Relaxed crystal structures

K2NaAgF6 (Fm-3m), relaxed in r2SCAN:
{"group": "Fm-3m", "cell": {"a": 8.492}, "sites": [["K", "8c", 0.25, 0.25, 0.25], ["Na", "4b", 0.5, 0.5, 0.5], ["Ag", "4a", 0, 0, 0], ["F", "24e", 0.2425, 0, 0]]}

Na2AgFeF6 (P21/c), relaxed in r2SCAN:
{"group": "P2_1/n", "cell": {"a": 5.516, "b": 5.902, "c": 8.109, "beta": 91.3}, "sites": [["Fe", "2a", 0, 0, 0], ["Ag", "2d", 0, 0, 0.5], ["Na", "4e", 0.5113, 0.9557, 0.2269], ["F", "4e", 0.1279, 0.1051, 0.2114], ["F", "4e", 0.7012, 0.1639, 0.0323], ["F", "4e", 0.1526, 0.2586, 0.894]]}

Na2AgZnF6 (P21/c), relaxed in r2SCAN:
{"group": "P2_1/n", "cell": {"a": 5.379, "b": 5.672, "c": 8.351, "beta": 91.12}, "sites": [["Zn", "2a", 0, 0, 0], ["Ag", "2d", 0, 0, 0.5], ["Na", "4e", 0.5208, 0.9376, 0.2397], ["F", "4e", 0.1303, 0.0695, 0.2144], ["F", "4e", 0.6947, 0.1923, 0.0571], ["F", "4e", 0.1912, 0.2945, 0.9151]]}

NaTlPdF6 (P-31c), relaxed in r2SCAN:
{"group": "P-31c", "cell": {"a": 5.545, "c": 9.592}, "sites": [["Tl", "2b", 0, 0, 0], ["Na", "2c", "1/3", "2/3", 0.25], ["Pd", "2d", "2/3", "1/3", 0.25], ["F", "12i", 0.3332, 0.0113, 0.1267]]}

K2NaAgF6 (Fm-3m), relaxed in HSE06:
{"group": "Fm-3m", "cell": {"a": 8.561}, "sites": [["K", "8c", 0.25, 0.25, 0.25], ["Na", "4b", 0.5, 0.5, 0.5], ["Ag", "4a", 0, 0, 0], ["F", "24e", 0.2398, 0, 0]]}

NaTlPdF6 (R3), relaxed in r2SCAN:
{"group": "R3", "cell": {"a": 5.76, "c": 14.641}, "sites": [["Tl", "3a", 0, 0, 0], ["Pd", "3a", 0, 0, 0.502], ["Na", "3a", 0, 0, 0.2918], ["F", "9b", 0.2815, 0.3549, 0.0745], ["F", "9b", 0.7069, 0.6684, 0.9149]]}
